Relaxed point defects in Sc2GeTe4 (C2/m)

Each is one defect in a periodic cell, named by the atoms that it adds and removes. Nearby atoms may have rearranged, and its site needn't be the most stable one. Unless it was free, the lattice is the bulk crystal's, which may come from another functional.

One Ge vacancy (Ge8Sc18Te36), relaxed in r2SCAN+rVV10:
62
Lattice="0 -12.4144 0 -8.2807 6.2072 7.0023 -12.8324 12.4144 -7.0833" pbc="T T T"
Sc -9.69 -2.045 -5.283
Sc -9.69 2.045 -5.283
Sc -9.656 6.207 -5.286
Te -11.51 0 -4.461
Te -11.503 4.141 -4.446
Te -11.503 8.273 -4.446
Te -8.357 -2.078 -2.671
Te -8.357 2.078 -2.671
Te -15.41 4.147 -2.693
Te -8.371 6.207 -2.667
Te -15.41 8.268 -2.693
Te -15.395 12.414 -2.687
Sc -10.217 0 -1.905
Sc -10.209 4.134 -1.841
Sc -17.297 6.207 -1.848
Sc -10.209 8.281 -1.841
Sc -17.272 10.336 -1.822
Sc -17.272 14.493 -1.822
Te -5.114 -4.135 -0.893
Te -5.101 0 -0.864
Te -12.134 2.07 -0.9
Te -5.114 4.135 -0.893
Te -12.121 6.207 -0.88
Te -19.158 8.288 -0.942
Te -12.134 10.344 -0.9
Te -19.168 12.414 -0.931
Te -19.158 16.541 -0.942
Ge -14.07 4.14 -0.078
Ge -14.07 8.274 -0.078
Ge -14.095 12.414 -0.071
Ge -0.001 -8.41 0
Ge -7.017 -6.207 -0.01
Ge -0.001 -4.005 0
Ge -7.046 -2.067 0
Ge -7.046 2.067 0
Te -8.982 -4.136 0.823
Te -8.996 0 0.802
Te -16.002 2.072 0.815
Te -8.982 4.136 0.823
Te -16.014 6.207 0.786
Te -16.002 10.342 0.815
Te -1.957 -10.332 0.865
Te -1.946 -6.207 0.853
Te -1.957 -2.082 0.865
Sc -3.844 -8.286 1.744
Sc -3.844 -4.129 1.744
Sc -10.906 -2.073 1.764
Sc -3.817 0 1.77
Sc -10.906 2.073 1.764
Sc -10.898 6.207 1.827
Te -5.721 -6.207 2.611
Te -5.704 -2.06 2.615
Te -12.744 0 2.591
Te -5.704 2.06 2.615
Te -12.759 4.13 2.593
Te -12.759 8.285 2.593
Te -9.612 -2.066 4.369
Te -9.612 2.066 4.369
Te -9.605 6.207 4.383
Sc -11.459 0 5.209
Sc -11.426 4.163 5.206
Sc -11.426 8.251 5.206
